Relaxed structures from a DFT study of gaseous CoOI; name: iodooxocobalt

They can include metastable forms and fragments. An ion may have rearranged or come apart. Learned potentials proposed many of the starting structures.

The neutral form of CoOI (1 Co, 1 I and 1 O atoms, quintet), relaxed in ωB97X-D3(BJ):
3
pbc="F F F"
Co -0.208 0.1 0.149
O -1.438 0.656 1.041
I 1.646 -0.756 -1.19

The cation of CoOI (1 Co, 1 I and 1 O atoms, charge +1, quartet), relaxed in ωB97X-D3(BJ):
3
pbc="F F F"
Co -1.212 -0.141 -0.531
O -0.161 0.404 0.782
I 1.373 -0.263 -0.251

The anion of CoOI (1 Co, 1 I and 1 O atoms, charge -1, quartet), relaxed in ωB97X-D3(BJ):
3
pbc="F F F"
Co -0.218 0.101 0.156
O -1.481 0.677 1.067
I 1.699 -0.778 -1.223
